Relaxed surfaces of Pt11Ge6 (C222)

Miller indices refer to the conventional cell with roughly a = 5.6 Å, b = 16.8 Å, c = 6.3 Å. A slab's termination, or an adsorbate's site, needn't be the most stable one. Unless it was free, the lattice is the bulk crystal's, which may come from another functional.

A (031) slab (30 Ge and 55 Pt atoms), relaxed in r2SCAN:
85
Lattice="5.6013 0 0 0 25.1452 0 0 0 22.6546" pbc="T T F"
Ge 4.283 19.787 6.883
Ge 4.306 24.386 6.942
Ge 4.385 11.53 7.053
Ge 4.242 15.687 7.07
Ge 4.195 3.268 7.167
Ge 4.187 7.411 7.232
Pt 0.029 17.754 7.235
Pt 2.889 17.796 7.234
Pt 0.084 9.485 7.341
Pt 0.077 13.586 7.312
Pt 2.958 13.573 7.347
Pt 0.066 1.234 7.382
Pt 2.901 1.188 7.382
Pt 2.77 5.336 7.477
Pt 5.497 5.323 7.536
Pt 2.953 9.536 7.459
Pt 4.628 22.083 7.682
Ge 1.257 22.053 8.879
Pt 2.778 20.085 8.986
Pt 5.587 19.905 9.134
Pt 2.79 24.018 9.054
Pt 0.078 15.718 9.221
Ge 1.492 17.873 9.205
Pt 5.592 24.195 9.24
Pt 2.907 11.572 9.291
Ge 1.441 13.577 9.276
Pt 2.87 15.698 9.251
Ge 1.524 1.057 9.399
Pt 2.772 3.207 9.391
Pt 5.574 3.177 9.419
Pt 2.759 7.419 9.403
Pt 5.562 7.403 9.423
Ge 1.355 9.578 9.354
Ge 1.355 5.306 9.492
Pt 2.722 21.996 11.096
Pt 5.526 22.005 11.122
Pt 0.026 17.801 11.235
Ge 4.125 19.889 11.155
Ge 4.08 24.155 11.21
Pt 5.572 1.032 11.327
Ge 4.335 11.513 11.314
Pt 0.073 13.604 11.327
Pt 2.886 13.604 11.327
Ge 4.335 15.695 11.34
Pt 2.841 17.727 11.283
Ge 4.08 3.054 11.444
Pt 0.026 9.407 11.419
Pt 2.841 9.481 11.372
Pt 5.526 5.203 11.533
Ge 4.125 7.32 11.5
Pt 2.722 5.213 11.558
Pt 5.562 19.805 13.231
Ge 1.355 21.903 13.162
Pt 5.574 24.032 13.236
Ge 1.524 1.006 13.256
Ge 1.355 17.63 13.301
Pt 2.759 19.79 13.252
Pt 2.772 24.002 13.264
Pt 5.592 3.013 13.415
Ge 1.492 9.335 13.45
Pt 0.078 11.49 13.434
Pt 2.87 11.51 13.404
Ge 1.441 13.632 13.379
Pt 2.907 15.637 13.363
Pt 5.587 7.304 13.521
Pt 2.79 3.19 13.601
Pt 2.778 7.123 13.668
Ge 1.257 5.155 13.775
Pt 4.628 5.125 14.972
Pt 5.497 21.886 15.119
Pt 2.953 17.673 15.196
Pt 2.77 21.872 15.177
Pt 0.066 0.83 15.272
Pt 2.901 0.875 15.272
Pt 0.077 13.622 15.343
Pt 2.958 13.635 15.308
Pt 0.084 17.723 15.314
Pt 2.889 9.412 15.421
Pt 0.029 9.454 15.419
Ge 4.187 19.798 15.423
Ge 4.195 23.94 15.488
Ge 4.242 11.521 15.585
Ge 4.385 15.678 15.602
Ge 4.306 2.823 15.713
Ge 4.283 7.422 15.771

A (131) slab (24 Ge and 44 Pt atoms), relaxed in r2SCAN with the first 34 atoms held:
68
Lattice="8.3707 0 0 -2.7484 10.4878 0 0 0 25.9594" pbc="T T F"
Pt 4.185 0 10.473
Pt 1.874 3.471 10.454
Pt 6.059 3.491 10.469
Pt -0.437 6.997 10.477
Pt 3.748 7.017 10.492
Ge 2.045 1.098 11.291
Ge 6.325 1.102 11.285
Ge -0.217 4.624 11.31
Ge 3.965 4.625 11.308
Ge 5.839 8.177 11.292
Ge 1.657 8.12 11.368
Pt 0 2.236 12.13
Pt 4.185 2.25 12.14
Pt -0.437 9.249 12.145
Pt 3.748 9.249 12.145
Pt 1.874 5.773 12.161
Pt 6.059 5.76 12.151
Pt 2.311 1.013 13.814
Pt 6.497 0.993 13.799
Pt 0 4.539 13.836
Pt 4.185 4.519 13.821
Pt 6.059 8.01 13.817
Ge 2.091 5.699 14.636
Ge -0.171 9.112 14.63
Ge 3.919 9.108 14.636
Ge 0.217 2.147 14.653
Ge 4.405 2.146 14.655
Ge 6.279 5.642 14.713
Pt 2.311 3.282 15.495
Pt 6.497 3.295 15.505
Pt 0 6.771 15.49
Pt 4.185 6.771 15.49
Pt 1.874 10.246 15.474
Pt -2.311 10.259 15.484
Pt 5.92 5.77 7.367
Ge -2.591 10.411 7.376
Pt 1.767 5.812 7.511
Pt -0.529 9.293 7.512
Pt -0.156 2.243 7.61
Pt 3.681 9.364 7.659
Ge -0.383 6.921 7.821
Ge 3.844 6.947 7.832
Ge 4.234 0.016 7.895
Ge 1.91 3.456 7.892
Ge 6.019 3.451 7.881
Pt 2.151 1.188 8.79
Pt 6.071 1.243 8.845
Pt 3.923 4.547 8.797
Pt -0.306 4.644 8.853
Pt 1.604 8.142 8.885
Pt 5.821 8.124 8.867
Pt 0.361 2.101 17.094
Pt 2.205 5.619 17.09
Pt -0.14 9.047 17.087
Pt 3.968 9.059 17.1
Pt 4.617 2.139 17.151
Pt 4.94 4.829 17.523
Pt 6.159 7.403 17.602
Ge 2.652 3.354 18.039
Ge -0.065 6.525 18.119
Ge -2.311 10.075 18.054
Ge 6.706 3.333 18.192
Ge 1.855 10.31 18.173
Pt 2.453 0.939 18.398
Pt 6.753 0.909 18.501
Ge 3.993 6.838 18.493
Pt 1.888 7.917 18.545
Pt 0.449 4.29 18.703

A (021) slab (36 Ge and 66 Pt atoms), relaxed in r2SCAN:
102
Lattice="5.6013 0 0 0 20.9479 0 0 0 29.2338" pbc="T T F"
Ge 1.481 19.635 7.536
Ge 4.304 9.181 7.686
Pt 0.097 0.598 8.13
Pt 2.926 0.569 8.141
Ge 1.543 2.58 8.187
Pt 2.896 11.089 8.231
Pt 0.109 11.11 8.263
Ge 4.255 13.127 8.301
Pt 4.487 6.867 8.491
Pt 0.029 4.442 8.668
Pt 2.869 4.608 8.698
Pt 2.789 15.073 8.882
Ge 1.33 6.556 8.965
Pt 5.578 15.069 8.978
Ge 4.189 17.058 9.135
Pt 0.04 19.09 9.548
Pt 2.661 8.626 9.619
Pt 2.868 19.091 9.557
Pt 5.533 8.893 9.968
Ge 4.328 0.182 10.174
Ge 1.566 10.75 10.306
Pt 0.066 2.254 10.427
Pt 2.846 2.296 10.421
Pt 2.865 12.795 10.542
Pt 0.043 12.778 10.564
Ge 4.252 4.348 10.758
Ge 1.44 14.855 10.945
Pt 2.754 6.371 11.175
Pt 5.559 6.456 11.258
Pt 0.018 16.916 11.3
Pt 2.826 16.927 11.322
Ge 1.403 19.033 11.638
Ge 3.985 8.508 11.825
Pt 2.821 0.078 12.134
Pt 5.581 10.536 12.248
Ge 1.379 2.058 12.473
Ge 4.178 12.539 12.59
Pt 0.003 4.129 12.855
Pt 2.804 4.123 12.85
Pt 0.029 14.612 13.009
Pt 2.832 14.627 13.012
Ge 1.411 6.225 13.27
Ge 4.234 16.676 13.389
Pt 0.055 18.717 13.724
Pt 2.829 18.739 13.747
Pt 5.549 8.274 13.826
Pt 2.748 8.282 13.911
Ge 4.284 20.751 14.117
Ge 1.412 10.287 14.272
Pt 0.02 1.854 14.559
Pt 2.816 1.85 14.571
Pt 0.015 12.318 14.663
Pt 2.82 12.314 14.675
Ge 4.212 3.881 14.962
Ge 1.484 14.365 15.116
Pt 5.549 5.886 15.322
Pt 2.749 5.894 15.408
Pt 0.028 16.377 15.486
Pt 2.855 16.399 15.51
Ge 1.433 18.44 15.844
Ge 4.212 7.943 15.964
Pt 0.031 20.489 16.221
Pt 2.83 20.504 16.224
Pt 0.003 10.045 16.383
Pt 2.803 10.039 16.379
Ge 1.377 1.629 16.644
Ge 4.179 12.11 16.761
Pt 2.78 3.632 16.986
Pt 0.02 14.09 17.1
Ge 1.185 5.66 17.408
Ge 4.204 16.084 17.595
Pt 0.025 18.189 17.911
Pt 2.818 18.2 17.934
Pt 2.758 7.712 17.976
Pt 5.554 7.797 18.059
Ge 4.241 20.262 18.289
Ge 1.451 9.82 18.476
Pt 0.065 1.373 18.691
Pt 2.844 1.391 18.67
Pt 0.045 11.872 18.813
Pt 2.867 11.914 18.806
Ge 4.367 3.419 18.927
Ge 1.527 13.987 19.06
Pt 2.733 5.275 19.266
Pt 5.461 5.542 19.615
Pt 0.068 16.025 19.677
Pt 2.841 16.027 19.686
Ge 1.388 18.058 20.099
Ge 4.13 7.612 20.269
Pt 2.777 20.047 20.256
Pt 5.589 20.043 20.352
Pt 0.069 9.56 20.536
Pt 2.83 9.726 20.566
Pt 1.686 7.301 20.742
Ge 1.454 1.042 20.933
Pt 0.096 3.08 21.003
Pt 2.909 3.059 20.971
Ge 4.343 11.589 21.047
Pt 0.125 13.6 21.092
Pt 2.898 13.57 21.104
Ge 1.503 4.987 21.548
Ge 4.281 15.481 21.698

A (101) slab (30 Ge and 55 Pt atoms), relaxed in r2SCAN:
85
Lattice="8.3707 0 0 0 16.8535 0 0 0 22.6399" pbc="T T F"
Ge 3.942 4.208 7.044
Ge 3.865 9.879 7.006
Ge 8.279 9.897 7.01
Ge 8.173 4.183 7.068
Ge 8.186 15.454 7.135
Ge 3.967 15.627 7.124
Pt 1.895 11.312 7.248
Pt 1.891 0.047 7.268
Pt 6.059 0.071 7.252
Pt 6.039 2.767 7.308
Pt 1.933 14.173 7.333
Pt 1.889 2.886 7.361
Pt 1.876 5.625 7.387
Pt 1.883 8.535 7.38
Pt 6.055 5.412 7.452
Pt 6.034 14.274 7.463
Pt 6.068 10.454 7.739
Ge 6.062 7.039 9.22
Pt 4.048 8.455 9.207
Pt 8.071 8.459 9.191
Ge 6.058 12.547 9.167
Pt 8.156 0.006 9.271
Ge 5.982 1.339 9.275
Ge 1.944 1.357 9.265
Pt 3.971 2.79 9.275
Pt 8.144 2.792 9.259
Pt 8.171 5.646 9.267
Pt 3.945 5.66 9.28
Pt 3.94 11.214 9.322
Pt 8.19 11.228 9.315
Ge 1.888 12.671 9.265
Pt 8.153 14.041 9.313
Pt 3.976 14.089 9.274
Ge 1.868 7.159 9.378
Pt 1.874 2.787 11.32
Pt 6.059 2.786 11.32
Ge 3.96 4.217 11.331
Ge 8.158 4.217 11.309
Pt 6.059 5.611 11.32
Pt 1.874 5.657 11.32
Pt 6.059 8.433 11.32
Ge 3.873 9.737 11.33
Ge 8.246 9.737 11.31
Pt 1.874 11.217 11.32
Pt 6.059 11.219 11.32
Pt 6.059 14.004 11.32
Pt 1.874 14.104 11.32
Ge 3.985 15.506 11.252
Pt 6.059 16.824 11.32
Pt 1.874 16.851 11.32
Ge 8.133 15.506 11.388
Ge 1.88 7.159 13.262
Pt 3.928 11.228 13.325
Pt 8.178 11.214 13.318
Pt 3.966 14.041 13.327
Pt 3.963 0.006 13.369
Ge 6.137 1.339 13.365
Ge 1.804 1.357 13.375
Pt 3.975 2.792 13.381
Pt 8.148 2.79 13.365
Pt 3.948 5.646 13.373
Pt 8.173 5.66 13.36
Ge 6.057 7.039 13.42
Pt 4.047 8.459 13.449
Pt 8.071 8.455 13.432
Ge 1.86 12.671 13.375
Pt 8.143 14.089 13.366
Ge 6.06 12.547 13.473
Pt 6.051 10.454 14.901
Pt 6.064 5.412 15.188
Pt 6.085 14.274 15.177
Pt 6.08 2.767 15.332
Pt 1.859 2.886 15.279
Pt 1.872 5.625 15.253
Pt 1.865 8.535 15.26
Pt 1.815 14.173 15.306
Pt 1.857 0.047 15.372
Pt 6.06 0.071 15.387
Pt 1.853 11.312 15.392
Ge 3.933 15.454 15.504
Ge 8.152 15.627 15.515
Ge 3.946 4.183 15.572
Ge 8.176 4.208 15.596
Ge 3.84 9.897 15.63
Ge 8.253 9.879 15.634

A (001) slab (24 Ge and 44 Pt atoms), relaxed in r2SCAN with the first 28 atoms held:
68
Lattice="5.6013 0 0 0 16.8535 0 0 0 26.692" pbc="T T F"
Pt 0 0 11.774
Pt 2.801 0 11.774
Pt 0 2.803 11.774
Pt 2.801 2.8 11.774
Pt 0 5.627 11.774
Pt 2.801 5.624 11.774
Pt 0 8.427 11.774
Pt 2.801 8.427 11.774
Pt 0 11.227 11.774
Pt 2.801 11.23 11.774
Pt 0 14.051 11.774
Pt 2.801 14.054 11.774
Ge 1.4 4.213 13.33
Ge 4.201 12.64 13.33
Ge 4.235 1.369 13.362
Ge 4.167 7.057 13.362
Ge 1.435 9.796 13.362
Ge 1.366 15.484 13.362
Pt 2.801 0 14.884
Pt 0 2.783 14.884
Pt 2.801 2.778 14.884
Pt 0 5.649 14.884
Pt 2.801 5.643 14.884
Pt 0 8.427 14.884
Pt 0 11.204 14.884
Pt 2.801 11.21 14.884
Pt 0 14.07 14.884
Pt 2.801 14.076 14.884
Ge 4.201 12.64 7.33
Ge 4.29 1.3 7.515
Ge 4.112 7.127 7.515
Pt 2.787 2.807 8.68
Pt 0.094 2.864 8.67
Pt 0.014 5.62 8.68
Pt 2.707 5.562 8.67
Pt 0.076 8.488 8.715
Pt 0.06 11.166 8.659
Pt 2.74 14.114 8.659
Pt 2.724 16.792 8.715
Pt 2.794 11.209 8.751
Pt 0.006 14.072 8.751
Ge 1.366 1.384 10.169
Ge 4.201 4.213 10.182
Ge 1.435 7.043 10.169
Ge 4.193 9.794 10.163
Ge 1.4 12.64 10.201
Ge 4.209 15.486 10.163
Ge 1.347 1.382 16.434
Ge 1.454 7.045 16.434
Ge 4.142 9.815 16.44
Ge 4.26 15.465 16.44
Ge 4.201 4.213 16.466
Ge 1.4 12.64 16.475
Pt 2.848 0.04 17.906
Pt 5.554 8.386 17.906
Pt 5.524 11.28 17.95
Pt 2.878 14.001 17.95
Pt 5.567 0.042 17.954
Pt 2.825 2.763 17.951
Pt 5.548 2.763 17.974
Pt 2.854 5.664 17.974
Pt 5.577 5.664 17.951
Pt 2.835 8.385 17.954
Pt 2.818 11.27 17.992
Pt 5.584 14.011 17.992
Ge 1.4 4.213 19.324
Ge 1.341 9.833 19.32
Ge 1.46 15.447 19.32

A (041) slab (36 Ge and 66 Pt atoms), relaxed in r2SCAN with the first 36 atoms held:
102
Lattice="5.6013 0 0 0 30.0523 0 0 0 24.6854" pbc="T T F"
Pt 0 9.876 10.598
Pt 2.801 24.902 10.598
Ge 4.167 7.848 10.879
Ge 1.366 22.874 10.879
Pt 0 5.731 11.172
Pt 2.801 5.729 11.175
Pt 0 20.755 11.175
Pt 2.801 20.757 11.172
Ge 4.201 3.649 11.47
Ge 1.4 18.675 11.47
Pt 0 1.561 11.783
Pt 2.801 1.558 11.787
Pt 0 16.584 11.787
Pt 2.801 16.587 11.783
Ge 1.435 14.534 12.099
Ge 4.235 29.56 12.099
Pt 0 12.451 12.343
Pt 2.801 12.451 12.343
Pt 0 27.477 12.343
Pt 2.801 27.477 12.343
Ge 1.435 10.368 12.586
Ge 4.235 25.394 12.586
Pt 0 8.318 12.898
Pt 2.801 8.315 12.903
Pt 0 23.341 12.903
Pt 2.801 23.344 12.898
Ge 1.4 6.227 13.216
Ge 4.201 21.253 13.216
Pt 0 4.147 13.51
Pt 2.801 4.145 13.513
Pt 0 19.171 13.513
Pt 2.801 19.173 13.51
Ge 1.366 2.028 13.807
Ge 4.167 17.054 13.807
Pt 2.801 0 14.087
Pt 0 15.026 14.087
Ge 4.259 2.857 7.434
Ge 1.297 17.633 7.541
Pt 5.592 0.818 7.834
Pt 2.857 0.869 7.838
Pt 5.544 15.648 7.784
Pt 2.745 15.715 7.849
Ge 1.408 13.612 7.926
Ge 4.199 28.771 7.908
Pt 4.488 5.295 8.193
Pt 2.891 11.61 8.399
Ge 4.336 24.617 8.424
Pt 0.042 26.687 8.41
Ge 1.615 9.547 8.494
Pt 0.149 11.565 8.455
Pt 2.939 26.671 8.467
Pt 2.854 7.454 8.811
Ge 1.301 5.509 8.924
Pt 0.033 7.677 8.904
Pt 0.047 22.606 8.907
Ge 4.177 20.548 9.026
Pt 2.909 22.647 8.976
Pt 2.772 3.445 9.409
Pt 2.781 18.427 9.364
Pt 5.535 18.457 9.423
Pt 0.057 3.257 9.503
Ge 4.211 16.309 9.727
Ge 1.442 1.193 9.759
Pt 0.01 14.084 10.047
Pt 0.017 29.122 10.032
Pt 2.812 29.118 10.034
Pt 2.825 14.094 10.053
Ge 4.215 11.975 10.342
Ge 1.398 26.985 10.346
Ge 4.199 12.943 14.34
Ge 1.414 27.953 14.344
Pt 0.024 25.834 14.633
Pt 2.811 25.844 14.639
Pt 0.011 10.81 14.652
Pt 2.817 10.806 14.654
Ge 4.243 8.683 14.926
Ge 1.41 23.619 14.959
Pt 2.858 6.619 15.182
Pt 5.573 6.431 15.277
Pt 2.734 21.472 15.262
Pt 5.582 21.501 15.321
Pt 0.109 17.281 15.71
Ge 1.377 19.38 15.66
Pt 2.834 2.199 15.781
Ge 4.101 4.367 15.761
Pt 2.848 17.322 15.778
Pt 0.053 2.422 15.874
Ge 4.416 0.329 16.191
Pt 0.139 13.258 16.218
Pt 2.95 28.363 16.23
Pt 2.843 13.241 16.275
Ge 1.535 15.311 16.261
Pt 0.09 28.318 16.287
Pt 1.687 4.581 16.492
Pt 0.056 9.007 16.847
Ge 1.399 11.157 16.778
Pt 5.546 24.213 16.836
Ge 4.208 26.316 16.76
Pt 2.791 9.058 16.851
Pt 2.743 24.28 16.901
Ge 4.098 22.295 17.144
Ge 1.458 7.019 17.252

A (111) slab (18 Ge and 33 Pt atoms), relaxed in r2SCAN with the first 17 atoms held:
51
Lattice="8.3707 0 0 1.8741 8.68 0 0 0 25.6659" pbc="T T F"
Pt 4.185 5.46 11.151
Pt 8.371 5.484 11.157
Ge 2.091 6.863 11.449
Ge 6.279 6.84 11.541
Pt 4.185 8.181 11.823
Pt 8.371 8.181 11.823
Pt 2.311 2.222 12.495
Pt 6.497 2.198 12.489
Ge 4.405 3.591 12.834
Ge 8.588 3.592 12.832
Pt 2.311 4.964 13.172
Pt 6.497 4.98 13.176
Pt 2.311 7.682 13.844
Ge 2.577 0.332 14.169
Ge 6.668 0.331 14.175
Pt 0.437 1.72 14.515
Pt 4.623 1.704 14.511
Ge 2.046 8.075 7.447
Ge 6.235 7.901 7.478
Pt 4.092 6.677 7.577
Pt 8.39 6.67 7.552
Pt 6.45 0.638 7.898
Pt 2.233 0.652 7.865
Pt 2.145 3.233 8.641
Ge 4.23 4.495 8.647
Ge 8.415 4.502 8.626
Pt 6.343 3.246 8.68
Pt 6.272 5.942 9.204
Pt 2.072 5.955 9.219
Pt 4.34 0.021 9.86
Ge 2.143 1.289 10.168
Ge 6.497 1.302 10.179
Pt 4.287 2.715 10.503
Pt 8.504 2.714 10.499
Pt 4.525 4.512 15.149
Pt 8.664 4.495 15.143
Ge 6.601 6.025 15.371
Ge 2.376 5.863 15.543
Pt 4.423 7.184 15.845
Pt 8.724 7.225 15.908
Pt 2.565 1.194 16.458
Pt 6.667 1.3 16.457
Pt 2.415 3.826 16.807
Ge 8.718 2.554 17.011
Pt 6.686 4.035 16.994
Ge 4.606 2.772 17.05
Pt 0.439 0.1 17.74
Pt 6.551 6.688 17.706
Pt 4.632 0.675 18.251
Ge 4.509 7.939 18.279
Ge 8.508 7.993 18.366
